Relaxed crystal structures

Zr2BSb (P63/mmc), relaxed in r2SCAN+rVV10:
{"group": "P6_3/mmc", "cell": {"a": 3.548, "c": 13.978}, "sites": [["Zr", "4f", "1/3", "2/3", 0.0924], ["Sb", "2d", "1/3", "2/3", 0.75], ["B", "2a", 0, 0, 0]]}

MgGeSb2 (P-4m2), relaxed in r2SCAN+rVV10:
{"group": "P-4m2", "cell": {"a": 4.376, "c": 6.487}, "sites": [["Mg", "1a", 0, 0, 0], ["Ge", "1c", 0.5, 0.5, 0.5], ["Sb", "2g", 0, 0.5, 0.2605]]}

MgSnSb2 (P-4m2), relaxed in r2SCAN:
{"group": "P-4m2", "cell": {"a": 4.595, "c": 6.568}, "sites": [["Mg", "1a", 0, 0, 0], ["Sn", "1c", 0.5, 0.5, 0.5], ["Sb", "2g", 0, 0.5, 0.2425]]}
